Relaxed structures: Fm-3m NaCl(100) on I-4 InPS4(100)

10 cells of NaCl(100) on 3 of InPS4(100), with [01-3] along [001]; the film is strained by +3.2% and −3.7% in the plane and +0.4% along its normal. The learned potential PET-MAD placed the film on the substrate, for up to three pairs of terminations. DFT then relaxed up to 6 Å on each side of the interface, with the rest of the substrate held and the rest of the film rigid, and the same atoms of each slab alone.

The interface (70 Cl, 21 In, 70 Na, 21 P and 84 S atoms), relaxed in r2SCAN+rVV10:
266
Lattice="0 9.0581 0 -16.9118 0 0 0 0 53.76" pbc="T T F"
S -13.118 7.943 7.204
S -7.481 7.943 7.204
S -1.844 7.943 7.204
S -15.571 5.667 7.359
S -9.934 5.667 7.359
S -4.297 5.667 7.359
P -14.326 6.724 8.361
P -8.688 6.724 8.361
P -3.051 6.724 8.361
In -11.73 8.206 9.206
In -6.093 8.206 9.206
In -0.456 8.206 9.206
S -12.838 5.721 9.517
S -7.201 5.721 9.517
S -1.564 5.721 9.517
S -15.096 7.907 9.916
S -9.459 7.907 9.916
S -3.822 7.907 9.916
S -15.843 3.353 10.019
S -10.206 3.353 10.019
S -4.569 3.353 10.019
S -12.679 1.205 10.278
S -7.042 1.205 10.278
S -1.405 1.205 10.278
P -11.285 2.244 11.36
P -5.648 2.244 11.36
P -0.011 2.244 11.36
In -14.094 4.534 11.362
In -8.457 4.534 11.362
In -2.82 4.534 11.362
S -15.581 1.145 12.435
S -9.944 1.145 12.435
S -4.306 1.145 12.435
S -12.365 3.345 12.715
S -6.728 3.345 12.715
S -1.091 3.345 12.715
S -13.002 7.874 12.836
S -7.365 7.874 12.836
S -1.728 7.874 12.836
S -15.442 5.713 13.094
S -9.804 5.713 13.094
S -4.167 5.713 13.094
In -11.275 0 14.185
In -5.637 0 14.185
In 0 0 14.185
P -14.093 6.794 14.185
P -8.456 6.794 14.185
P -2.819 6.794 14.185
S -12.745 5.713 15.276
S -7.107 5.713 15.276
S -1.47 5.713 15.276
S -15.184 7.874 15.533
S -9.547 7.874 15.533
S -3.909 7.874 15.533
S -15.821 3.345 15.655
S -10.184 3.345 15.655
S -4.546 3.345 15.655
S -12.623 1.184 15.913
S -6.986 1.184 15.913
S -1.349 1.184 15.913
P -11.275 2.265 17.003
P -5.637 2.265 17.003
P 0 2.265 17.003
In -14.093 4.529 17.003
In -8.456 4.529 17.003
In -2.819 4.529 17.003
S -15.563 1.184 18.094
S -9.926 1.184 18.094
S -4.289 1.184 18.094
S -12.365 3.345 18.352
S -6.728 3.345 18.352
S -1.091 3.345 18.352
S -13.002 7.874 18.474
S -7.365 7.874 18.474
S -1.728 7.874 18.474
S -15.442 5.713 18.731
S -9.804 5.713 18.731
S -4.167 5.713 18.731
In -11.275 0 19.822
In -5.637 0 19.822
In 0 0 19.822
P -14.093 6.794 19.822
P -8.456 6.794 19.822
P -2.819 6.794 19.822
S -12.745 5.713 20.913
S -7.107 5.713 20.913
S -1.47 5.713 20.913
S -15.182 7.888 21.17
S -9.542 7.89 21.172
S -3.903 7.891 21.172
S -15.848 3.394 21.336
S -10.19 3.416 21.334
S -4.569 3.444 21.333
S -12.615 1.192 21.538
S -6.973 1.192 21.547
S -1.337 1.172 21.565
P -11.265 2.258 22.649
P -5.628 2.275 22.65
P -0.004 2.26 22.676
In -14.075 4.535 22.669
In -8.436 4.563 22.696
In -2.809 4.578 22.695
S -15.505 1.214 23.738
S -9.865 1.186 23.692
S -4.216 1.205 23.673
S -12.351 3.325 24.022
S -6.717 3.327 24.034
S -1.103 3.331 24.041
S -13.083 7.935 24.035
S -1.767 7.922 24.071
S -7.479 7.952 24.106
S -15.363 5.73 24.474
S -9.704 5.724 24.539
S -4.084 5.779 24.522
In -10.848 8.234 24.836
In -5.213 8.264 24.803
In -16.446 8.245 24.885
P -13.819 6.698 25.574
P -8.225 6.764 25.68
P -2.59 6.812 25.658
S -12.531 5.617 26.497
S -6.91 5.765 26.671
S -1.377 5.782 26.74
S -15.005 7.86 26.822
S -9.469 7.971 26.835
S -3.773 8.104 26.762
Cl -11.453 0.444 29.623
Cl -6.373 2.228 29.675
Cl -14.844 2.256 29.716
Cl -9.791 4.074 29.682
Na -7.248 4.981 29.747
Cl -2.994 0.455 29.809
Na -8.915 1.361 29.824
Na -12.326 3.192 29.822
Cl -1.285 4.02 29.812
Cl -4.688 5.842 29.761
Na -2.153 6.734 29.777
Na -10.613 6.78 29.789
Cl -16.564 7.724 29.836
Cl -8.055 7.707 29.849
Na -0.465 1.356 29.914
Na -3.843 3.158 29.851
Na -15.689 4.992 29.865
Cl -13.176 5.916 29.891
Na -14 8.609 29.859
Na -5.514 8.557 29.88
Na -11.453 0.438 32.534
Na -6.387 2.252 32.537
Na -9.772 4.079 32.536
Na -2.995 0.431 32.587
Cl -8.928 1.36 32.576
Cl -0.46 1.352 32.631
Na -14.84 2.265 32.562
Cl -12.298 3.148 32.578
Cl -3.854 3.15 32.601
Na -1.318 4.067 32.589
Cl -15.689 4.968 32.615
Cl -7.235 4.956 32.562
Na -13.151 5.886 32.612
Na -4.699 5.865 32.561
Cl -10.612 6.792 32.583
Cl -2.164 6.774 32.585
Na -16.537 7.688 32.596
Na -8.072 7.682 32.596
Cl -13.993 8.619 32.602
Cl -5.537 8.595 32.612
Cl -11.459 0.442 35.377
Cl -3.003 0.442 35.377
Na -8.923 1.348 35.377
Na -0.467 1.348 35.377
Cl -14.842 2.254 35.377
Cl -6.386 2.254 35.377
Na -12.305 3.16 35.377
Na -3.849 3.16 35.377
Cl -9.768 4.066 35.377
Cl -1.312 4.066 35.377
Na -15.687 4.971 35.377
Na -7.231 4.971 35.377
Cl -13.151 5.877 35.377
Cl -4.695 5.877 35.377
Na -10.614 6.783 35.377
Na -2.158 6.783 35.377
Cl -16.533 7.689 35.377
Cl -8.077 7.689 35.377
Na -13.996 8.595 35.377
Na -5.54 8.595 35.377
Na -11.459 0.442 38.163
Na -3.003 0.442 38.163
Cl -8.923 1.348 38.163
Cl -0.467 1.348 38.163
Na -14.842 2.254 38.163
Na -6.386 2.254 38.163
Cl -12.305 3.16 38.163
Cl -3.849 3.16 38.163
Na -9.768 4.066 38.163
Na -1.312 4.066 38.163
Cl -15.687 4.971 38.163
Cl -7.231 4.971 38.163
Na -13.151 5.877 38.163
Na -4.695 5.877 38.163
Cl -10.614 6.783 38.163
Cl -2.158 6.783 38.163
Na -16.533 7.689 38.163
Na -8.077 7.689 38.163
Cl -13.996 8.595 38.163
Cl -5.54 8.595 38.163
Cl -11.459 0.442 40.95
Cl -3.003 0.442 40.95
Na -8.923 1.348 40.95
Na -0.467 1.348 40.95
Cl -14.842 2.254 40.95
Cl -6.386 2.254 40.95
Na -12.305 3.16 40.95
Na -3.849 3.16 40.95
Cl -9.768 4.066 40.95
Cl -1.312 4.066 40.95
Na -15.687 4.971 40.95
Na -7.231 4.971 40.95
Cl -13.151 5.877 40.95
Cl -4.695 5.877 40.95
Na -10.614 6.783 40.95
Na -2.158 6.783 40.95
Cl -16.533 7.689 40.95
Cl -8.077 7.689 40.95
Na -13.996 8.595 40.95
Na -5.54 8.595 40.95
Cl -8.918 1.35 43.722
Cl -0.462 1.35 43.722
Cl -12.301 3.161 43.722
Cl -3.845 3.161 43.722
Cl -15.683 4.973 43.722
Cl -7.227 4.973 43.722
Cl -10.609 6.785 43.722
Cl -2.154 6.785 43.722
Cl -13.992 8.596 43.722
Cl -5.536 8.596 43.722
Na -11.451 0.449 43.754
Na -2.995 0.449 43.754
Na -14.833 2.261 43.754
Na -6.377 2.261 43.754
Na -9.759 4.072 43.754
Na -1.304 4.072 43.754
Na -13.142 5.884 43.754
Na -4.686 5.884 43.754
Na -16.524 7.696 43.754
Na -8.068 7.696 43.754
Na -8.922 1.35 46.465
Na -0.466 1.35 46.465
Na -12.304 3.162 46.465
Na -3.848 3.162 46.465
Na -15.686 4.974 46.465
Na -7.23 4.974 46.465
Na -10.613 6.785 46.465
Na -2.157 6.785 46.465
Na -13.995 8.597 46.465
Na -5.539 8.597 46.465
Cl -11.458 0.443 46.572
Cl -3.002 0.443 46.572
Cl -14.84 2.254 46.572
Cl -6.385 2.254 46.572
Cl -9.767 4.066 46.572
Cl -1.311 4.066 46.572
Cl -13.149 5.878 46.572
Cl -4.693 5.878 46.572
Cl -16.532 7.689 46.572
Cl -8.076 7.689 46.572

The strained slab of Fm-3m NaCl(100) alone (70 Cl and 70 Na atoms), relaxed in r2SCAN+rVV10:
140
Lattice="0 9.0581 0 -16.9118 0 0 0 0 30.24" pbc="T T F"
Cl -11.463 0.44 6.717
Cl -3.009 0.44 6.718
Cl -14.846 2.252 6.719
Cl -6.39 2.251 6.718
Cl -9.774 4.064 6.718
Cl -1.316 4.064 6.719
Cl -13.155 5.875 6.714
Cl -4.698 5.876 6.718
Cl -16.536 7.687 6.715
Cl -8.08 7.687 6.719
Na -8.928 1.35 6.827
Na -0.472 1.349 6.827
Na -12.312 3.159 6.827
Na -3.853 3.166 6.826
Na -15.695 4.968 6.826
Na -7.234 4.97 6.83
Na -10.614 6.783 6.825
Na -2.166 6.792 6.83
Na -14 8.594 6.826
Na -5.546 8.595 6.825
Na -11.462 0.437 9.521
Na -3.007 0.442 9.521
Na -14.841 2.245 9.52
Na -6.387 2.244 9.527
Na -9.772 4.063 9.525
Na -1.313 4.058 9.525
Na -13.155 5.872 9.518
Na -4.696 5.872 9.52
Na -16.534 7.68 9.523
Na -8.079 7.685 9.522
Cl -8.926 1.347 9.562
Cl -0.47 1.344 9.559
Cl -12.309 3.154 9.561
Cl -3.853 3.155 9.56
Cl -15.69 4.967 9.561
Cl -7.234 4.968 9.559
Cl -10.618 6.779 9.561
Cl -2.161 6.78 9.561
Cl -14 8.588 9.561
Cl -5.545 8.59 9.562
Cl -11.461 0.438 12.331
Cl -3.005 0.438 12.331
Na -8.925 1.344 12.331
Na -0.469 1.344 12.331
Cl -14.844 2.25 12.331
Cl -6.388 2.25 12.331
Na -12.307 3.156 12.331
Na -3.851 3.156 12.331
Cl -9.77 4.062 12.331
Cl -1.314 4.062 12.331
Na -15.689 4.967 12.331
Na -7.233 4.967 12.331
Cl -13.153 5.873 12.331
Cl -4.697 5.873 12.331
Na -10.616 6.779 12.331
Na -2.16 6.779 12.331
Cl -16.535 7.685 12.331
Cl -8.079 7.685 12.331
Na -13.998 8.591 12.331
Na -5.542 8.591 12.331
Na -11.461 0.438 15.118
Na -3.005 0.438 15.118
Cl -8.925 1.344 15.118
Cl -0.469 1.344 15.118
Na -14.844 2.25 15.118
Na -6.388 2.25 15.118
Cl -12.307 3.156 15.118
Cl -3.851 3.156 15.118
Na -9.77 4.062 15.118
Na -1.314 4.062 15.118
Cl -15.689 4.967 15.118
Cl -7.233 4.967 15.118
Na -13.153 5.873 15.118
Na -4.697 5.873 15.118
Cl -10.616 6.779 15.118
Cl -2.16 6.779 15.118
Na -16.535 7.685 15.118
Na -8.079 7.685 15.118
Cl -13.998 8.591 15.118
Cl -5.542 8.591 15.118
Cl -11.461 0.438 17.904
Cl -3.005 0.438 17.904
Na -8.925 1.344 17.904
Na -0.469 1.344 17.904
Cl -14.844 2.25 17.904
Cl -6.388 2.25 17.904
Na -12.307 3.156 17.904
Na -3.851 3.156 17.904
Cl -9.77 4.062 17.904
Cl -1.314 4.062 17.904
Na -15.689 4.967 17.904
Na -7.233 4.967 17.904
Cl -13.153 5.873 17.904
Cl -4.697 5.873 17.904
Na -10.616 6.779 17.904
Na -2.16 6.779 17.904
Cl -16.535 7.685 17.904
Cl -8.079 7.685 17.904
Na -13.998 8.591 17.904
Na -5.542 8.591 17.904
Na -11.453 0.445 20.708
Na -2.997 0.445 20.708
Cl -8.92 1.346 20.676
Cl -0.464 1.346 20.676
Na -14.835 2.257 20.708
Na -6.379 2.257 20.708
Cl -12.303 3.157 20.676
Cl -3.847 3.157 20.676
Na -9.761 4.068 20.708
Na -1.306 4.068 20.708
Cl -15.685 4.969 20.676
Cl -7.229 4.969 20.676
Na -13.144 5.88 20.708
Na -4.688 5.88 20.708
Cl -10.611 6.781 20.676
Cl -2.155 6.781 20.676
Na -16.526 7.691 20.708
Na -8.07 7.691 20.708
Cl -13.994 8.592 20.676
Cl -5.538 8.592 20.676
Na -8.924 1.346 23.419
Na -0.468 1.346 23.419
Na -12.306 3.158 23.419
Na -3.85 3.158 23.419
Na -15.688 4.97 23.419
Na -7.232 4.97 23.419
Na -10.615 6.781 23.419
Na -2.159 6.781 23.419
Na -13.997 8.593 23.419
Na -5.541 8.593 23.419
Cl -11.46 0.439 23.526
Cl -3.004 0.439 23.526
Cl -14.842 2.25 23.526
Cl -6.386 2.25 23.526
Cl -9.769 4.062 23.526
Cl -1.313 4.062 23.526
Cl -13.151 5.873 23.526
Cl -4.695 5.873 23.526
Cl -16.534 7.685 23.526
Cl -8.078 7.685 23.526
